Relaxed structures from a DFT study of TiI4 adsorbed on Si-terminated C54-TiSi2(111) precovered with 8.8 Si per nm²

They can include metastable forms and reference structures, such as a clean host or a free molecule. Learned potentials proposed many of the starting structures, and made any amorphous part.

A slab (I4Si60Ti25), relaxed in rev-vdW-DF2 with the first 30 atoms held:
89
Lattice="11.8869 0 0 -3.2621 11.4608 0 0 0 27.5" pbc="T T F"
Si 0.07 2.651 6
Si 6.014 2.651 6
Si 2.945 6.471 6
Si 8.889 6.471 6
Si -0.123 10.292 6
Si 5.82 10.292 6
Si 3.042 1.896 6.934
Si 8.986 1.896 6.934
Si -0.026 5.716 6.934
Si 5.917 5.716 6.934
Si 2.849 9.536 6.934
Si 8.792 9.536 6.934
Ti 5.072 0.384 7.256
Ti 11.016 0.384 7.256
Ti 2.004 4.204 7.256
Ti 7.947 4.204 7.256
Ti -1.065 8.024 7.256
Ti 4.879 8.024 7.256
Ti -0.968 3.448 8.19
Ti 4.975 3.448 8.19
Ti 1.907 7.269 8.19
Ti 7.85 7.269 8.19
Ti -1.162 11.089 8.19
Ti 4.782 11.089 8.19
Si 1.062 1.936 8.512
Si 7.005 1.936 8.512
Si 3.937 5.757 8.512
Si 9.88 5.757 8.512
Si 0.868 9.577 8.512
Si 6.812 9.577 8.512
Si 4.017 1.184 9.43
Si 9.957 1.184 9.428
Si 0.949 5.005 9.425
Si 6.893 5.003 9.427
Si -2.119 8.825 9.426
Si 3.826 8.822 9.434
Si 2.915 3.441 9.7
Si 8.858 3.441 9.7
Si -0.156 7.263 9.699
Si 5.795 7.26 9.703
Si 2.723 11.08 9.707
Si 8.665 11.082 9.705
Si -0.038 2.656 10.679
Si 5.905 2.656 10.68
Si 2.835 6.47 10.683
Si 8.775 6.473 10.685
Si -0.235 10.294 10.688
Si 5.705 10.29 10.713
Ti 2.025 1.162 10.998
Ti 7.968 1.16 10.997
Ti -1.047 4.979 10.98
Ti 4.901 4.985 10.99
Ti 1.827 8.794 10.99
Ti 7.777 8.797 10.986
Ti 4.925 0.393 11.929
Ti 10.877 0.388 11.935
Ti 1.861 4.202 11.926
Ti 7.807 4.203 11.928
Ti -1.201 8.027 11.933
Ti 4.731 8.02 11.936
Si 9.87 2.748 12.163
Si 3.927 2.755 12.165
Si 0.855 6.555 12.161
Si 6.796 6.564 12.19
Si -2.215 10.381 12.181
Si 3.698 10.384 12.191
Si 0.944 1.891 13.205
Si 6.898 1.889 13.204
Si 3.834 5.72 13.209
Si 9.774 5.706 13.193
Si 0.775 9.546 13.211
Si 6.734 9.532 13.198
Si 2.666 8.061 13.548
Si 2.866 0.428 13.583
Si 8.81 0.429 13.561
Si -0.2 4.247 13.561
Si 5.745 4.242 13.568
Si 8.622 8.052 13.575
Si 4.794 1.963 14.331
Si 10.728 1.973 14.342
Si 1.721 5.785 14.334
Si -1.333 9.604 14.348
Si 4.631 9.577 14.349
Si 7.684 5.778 14.356
I 4.824 6.982 16.647
I 2.451 10.871 16.719
I 6.999 10.709 16.884
Ti 4.684 9.541 17.14
I 4.514 9.428 19.725

A slab (I4Si60Ti25), relaxed in rev-vdW-DF2 with the first 30 atoms held:
89
Lattice="11.8869 0 0 -3.2621 11.4608 0 0 0 27.5" pbc="T T F"
Si 0.07 2.651 6
Si 6.014 2.651 6
Si 2.945 6.471 6
Si 8.889 6.471 6
Si -0.123 10.292 6
Si 5.82 10.292 6
Si 3.042 1.896 6.934
Si 8.986 1.896 6.934
Si -0.026 5.716 6.934
Si 5.917 5.716 6.934
Si 2.849 9.536 6.934
Si 8.792 9.536 6.934
Ti 5.072 0.384 7.256
Ti 11.016 0.384 7.256
Ti 2.004 4.204 7.256
Ti 7.947 4.204 7.256
Ti -1.065 8.024 7.256
Ti 4.879 8.024 7.256
Ti -0.968 3.448 8.19
Ti 4.975 3.448 8.19
Ti 1.907 7.269 8.19
Ti 7.85 7.269 8.19
Ti -1.162 11.089 8.19
Ti 4.782 11.089 8.19
Si 1.062 1.936 8.512
Si 7.005 1.936 8.512
Si 3.937 5.757 8.512
Si 9.88 5.757 8.512
Si 0.868 9.577 8.512
Si 6.812 9.577 8.512
Si 4.02 1.182 9.433
Si 9.962 1.185 9.426
Si 0.949 5.004 9.43
Si 6.889 5.004 9.428
Si -2.12 8.825 9.425
Si 3.824 8.824 9.427
Si 2.917 3.439 9.707
Si 8.858 3.441 9.705
Si -0.153 7.261 9.7
Si 5.79 7.261 9.7
Si 2.726 11.081 9.703
Si 8.663 11.083 9.699
Si 5.899 2.649 10.713
Si -0.041 2.654 10.688
Si 2.836 6.476 10.68
Si 8.78 6.476 10.679
Si -0.234 10.29 10.683
Si 5.707 10.293 10.686
Ti 2.021 1.153 10.989
Ti 7.97 1.156 10.986
Ti -1.043 4.982 10.998
Ti 4.9 4.98 10.996
Ti 1.833 8.805 10.989
Ti 7.772 8.799 10.98
Ti 4.923 0.379 11.936
Ti 10.879 0.386 11.933
Ti 1.857 4.213 11.93
Ti 7.808 4.207 11.934
Ti -1.208 8.021 11.927
Ti 4.739 8.023 11.928
Si 3.891 2.743 12.19
Si 9.866 2.741 12.18
Si 0.859 6.575 12.165
Si 6.802 6.567 12.163
Si -2.214 10.375 12.161
Si 3.728 10.385 12.19
Si 0.969 1.906 13.21
Si 6.927 1.891 13.196
Si 3.83 5.708 13.203
Si 9.762 5.709 13.205
Si 0.764 9.538 13.207
Si 6.706 9.527 13.194
Si 2.857 0.419 13.548
Si 8.815 0.412 13.575
Si -0.201 4.248 13.584
Si 5.743 4.25 13.562
Si 2.676 8.062 13.567
Si 8.617 8.066 13.561
Si 4.826 1.936 14.347
Si 10.748 1.963 14.348
Si 1.728 5.783 14.332
Si 7.66 5.792 14.343
Si -1.347 9.603 14.336
Si 4.617 9.598 14.356
I 2.633 3.207 16.712
I 1.757 10.797 16.65
I 7.195 3.062 16.876
Ti 4.878 1.894 17.139
I 4.714 1.798 19.724

A slab (I4Si60Ti25), relaxed in rev-vdW-DF2 with the first 30 atoms held:
89
Lattice="11.8869 0 0 -3.2621 11.4608 0 0 0 27.5" pbc="T T F"
Si 0.07 2.651 6
Si 6.014 2.651 6
Si 2.945 6.471 6
Si 8.889 6.471 6
Si -0.123 10.292 6
Si 5.82 10.292 6
Si 3.042 1.896 6.934
Si 8.986 1.896 6.934
Si -0.026 5.716 6.934
Si 5.917 5.716 6.934
Si 2.849 9.536 6.934
Si 8.792 9.536 6.934
Ti 5.072 0.384 7.256
Ti 11.016 0.384 7.256
Ti 2.004 4.204 7.256
Ti 7.947 4.204 7.256
Ti -1.065 8.024 7.256
Ti 4.879 8.024 7.256
Ti -0.968 3.448 8.19
Ti 4.975 3.448 8.19
Ti 1.907 7.269 8.19
Ti 7.85 7.269 8.19
Ti -1.162 11.089 8.19
Ti 4.782 11.089 8.19
Si 1.062 1.936 8.512
Si 7.005 1.936 8.512
Si 3.937 5.757 8.512
Si 9.88 5.757 8.512
Si 0.868 9.577 8.512
Si 6.812 9.577 8.512
Si 4.016 1.19 9.43
Si 9.958 1.188 9.428
Si 0.941 5.009 9.425
Si 6.892 5.011 9.426
Si -2.118 8.821 9.43
Si 3.816 8.826 9.427
Si 2.915 3.446 9.709
Si 8.848 3.45 9.679
Si -0.15 7.264 9.715
Si 5.787 7.268 9.7
Si 2.718 11.08 9.705
Si 8.672 11.081 9.7
Si -0.004 2.652 10.68
Si 5.908 2.666 10.666
Si 2.833 6.473 10.684
Si 8.785 6.47 10.681
Si -0.239 10.285 10.701
Si 5.706 10.283 10.682
Ti 7.96 1.149 10.983
Ti 2.052 1.152 11.029
Ti -1.032 4.969 11.025
Ti 4.9 4.991 10.984
Ti 1.821 8.79 10.992
Ti 7.78 8.797 10.995
Ti 4.933 0.4 11.936
Ti 10.866 0.387 11.928
Ti 1.863 4.209 11.949
Ti 7.799 4.218 11.92
Ti 4.731 8.024 11.93
Si 9.823 2.746 12.033
Ti -1.213 8.014 11.963
Si 3.949 2.776 12.173
Si 0.863 6.568 12.184
Si 6.796 6.567 12.165
Si -2.231 10.391 12.184
Si 3.716 10.37 12.173
Si 0.978 1.942 13.149
Si 6.911 1.929 13.156
Si 3.842 5.727 13.205
Si 9.766 5.701 13.217
Si 6.708 9.541 13.194
Si 0.795 9.593 13.21
Si 8.768 0.405 13.532
Si 5.736 4.255 13.578
Si 8.591 8.045 13.574
Si 2.666 8.072 13.572
Si 2.912 0.458 13.657
Si -0.179 4.246 13.681
Si 10.711 1.892 14.187
Si 4.853 1.999 14.345
Si 7.667 5.785 14.342
Si -1.369 9.559 14.322
Si 1.746 5.792 14.353
Si 4.619 9.614 14.356
I 11.214 0.457 16.341
Ti -1.023 11.287 16.315
I 1.529 10.684 16.575
I 2.5 2.421 16.914
I -1.869 9.576 18.125

A slab (I4Si60Ti25), relaxed in rev-vdW-DF2 with the first 30 atoms held:
89
Lattice="11.8869 0 0 -3.2621 11.4608 0 0 0 27.5" pbc="T T F"
Si 0.07 2.651 6
Si 6.014 2.651 6
Si 2.945 6.471 6
Si 8.889 6.471 6
Si -0.123 10.292 6
Si 5.82 10.292 6
Si 3.042 1.896 6.934
Si 8.986 1.896 6.934
Si -0.026 5.716 6.934
Si 5.917 5.716 6.934
Si 2.849 9.536 6.934
Si 8.792 9.536 6.934
Ti 5.072 0.384 7.256
Ti 11.016 0.384 7.256
Ti 2.004 4.204 7.256
Ti 7.947 4.204 7.256
Ti -1.065 8.024 7.256
Ti 4.879 8.024 7.256
Ti -0.968 3.448 8.19
Ti 4.975 3.448 8.19
Ti 1.907 7.269 8.19
Ti 7.85 7.269 8.19
Ti -1.162 11.089 8.19
Ti 4.782 11.089 8.19
Si 1.062 1.936 8.512
Si 7.005 1.936 8.512
Si 3.937 5.757 8.512
Si 9.88 5.757 8.512
Si 0.868 9.577 8.512
Si 6.812 9.577 8.512
Si 4.015 1.188 9.428
Si 9.96 1.19 9.43
Si 0.949 5.011 9.425
Si 6.885 5.009 9.425
Si -2.127 8.826 9.428
Si 3.826 8.821 9.43
Si 8.858 3.446 9.71
Si 2.904 3.45 9.679
Si -0.157 7.268 9.7
Si 5.793 7.264 9.715
Si 2.728 11.08 9.7
Si 8.662 11.08 9.705
Si -0.036 2.666 10.667
Si 5.94 2.653 10.68
Si 2.841 6.471 10.68
Si 8.776 6.473 10.685
Si -0.237 10.283 10.683
Si 5.704 10.284 10.701
Ti 2.017 1.149 10.983
Ti 7.996 1.153 11.029
Ti -1.043 4.991 10.984
Ti 4.911 4.969 11.025
Ti 1.837 8.798 10.995
Ti 7.764 8.79 10.992
Ti 4.923 0.387 11.928
Ti 10.876 0.4 11.936
Ti 1.855 4.219 11.92
Ti 7.806 4.208 11.949
Ti -1.213 8.024 11.93
Si 3.881 2.746 12.03
Ti 4.731 8.014 11.964
Si 9.893 2.777 12.174
Si 0.853 6.567 12.165
Si 6.807 6.568 12.184
Si -2.228 10.37 12.174
Si 3.713 10.392 12.185
Si 0.966 1.927 13.155
Si 6.921 1.94 13.151
Si 3.823 5.7 13.218
Si 9.785 5.726 13.206
Si 0.765 9.541 13.195
Si 6.739 9.595 13.21
Si 2.826 0.406 13.532
Si -0.208 4.253 13.578
Si 2.648 8.045 13.574
Si 8.608 8.072 13.572
Si 8.859 0.458 13.656
Si 5.763 4.244 13.683
Si 4.765 1.892 14.186
Si 10.798 1.999 14.349
Si 1.722 5.786 14.342
Si 4.574 9.559 14.323
Si 7.689 5.789 14.354
Si -1.324 9.615 14.356
I 5.27 0.466 16.344
Ti 4.911 11.296 16.307
I 7.467 10.696 16.573
I 8.442 2.435 16.89
I 4.076 9.587 18.125

A slab (I4Si60Ti25), relaxed in rev-vdW-DF2 with the first 30 atoms held:
89
Lattice="11.8869 0 0 -3.2621 11.4608 0 0 0 27.5" pbc="T T F"
Si 0.07 2.651 6
Si 6.014 2.651 6
Si 2.945 6.471 6
Si 8.889 6.471 6
Si -0.123 10.292 6
Si 5.82 10.292 6
Si 3.042 1.896 6.934
Si 8.986 1.896 6.934
Si -0.026 5.716 6.934
Si 5.917 5.716 6.934
Si 2.849 9.536 6.934
Si 8.792 9.536 6.934
Ti 5.072 0.384 7.256
Ti 11.016 0.384 7.256
Ti 2.004 4.204 7.256
Ti 7.947 4.204 7.256
Ti -1.065 8.024 7.256
Ti 4.879 8.024 7.256
Ti -0.968 3.448 8.19
Ti 4.975 3.448 8.19
Ti 1.907 7.269 8.19
Ti 7.85 7.269 8.19
Ti -1.162 11.089 8.19
Ti 4.782 11.089 8.19
Si 1.062 1.936 8.512
Si 7.005 1.936 8.512
Si 3.937 5.757 8.512
Si 9.88 5.757 8.512
Si 0.868 9.577 8.512
Si 6.812 9.577 8.512
Si 4.016 1.188 9.424
Si 9.953 1.19 9.418
Si 0.953 5.011 9.419
Si 6.881 5.014 9.45
Si -2.127 8.835 9.427
Si 3.821 8.825 9.425
Si 2.905 3.444 9.697
Si 8.847 3.442 9.725
Si -0.164 7.256 9.679
Si 5.806 7.277 9.721
Si 2.705 11.086 9.673
Si 8.665 11.087 9.704
Si -0.042 2.644 10.674
Si 5.916 2.659 10.699
Si 2.824 6.466 10.654
Si 8.789 6.488 10.685
Si -0.231 10.304 10.661
Si 5.746 10.294 10.674
Ti 7.982 1.136 11.011
Ti 2.013 1.157 10.974
Ti -1.055 4.959 10.952
Ti 1.823 8.784 10.97
Ti 4.907 4.997 11.088
Ti 7.803 8.816 11.052
Ti 4.916 0.388 11.916
Ti 10.87 0.383 11.928
Ti 1.83 4.187 11.931
Ti -1.171 8.069 11.901
Ti 7.823 4.231 12.026
Ti 4.734 8.022 11.959
Si 3.681 10.38 12.015
Si 0.817 6.541 12.144
Si 3.88 2.708 12.154
Si 9.881 2.742 12.171
Si 6.819 6.614 12.215
Si -2.19 10.422 12.194
Si 3.666 5.78 13.091
Si 0.802 9.58 13.14
Si 6.909 1.805 13.206
Si 0.955 1.876 13.212
Si 9.971 5.844 13.153
Si 6.752 9.59 13.252
Si 5.672 4.042 13.45
Si -0.236 4.205 13.525
Si 2.621 8.055 13.539
Si 2.849 0.422 13.581
Si 8.864 0.436 13.639
Si 8.791 8.047 13.619
Si 7.877 5.676 14.247
Si 4.513 9.617 14.173
Si 1.621 5.823 14.341
Si 4.812 1.882 14.356
Si 10.754 1.961 14.38
Si -1.233 9.623 14.366
Ti 6.955 7.789 15.418
I 5.088 5.565 15.778
I 7.966 10.432 16.133
I 4.539 9.148 16.735
I 8.278 6.959 17.555
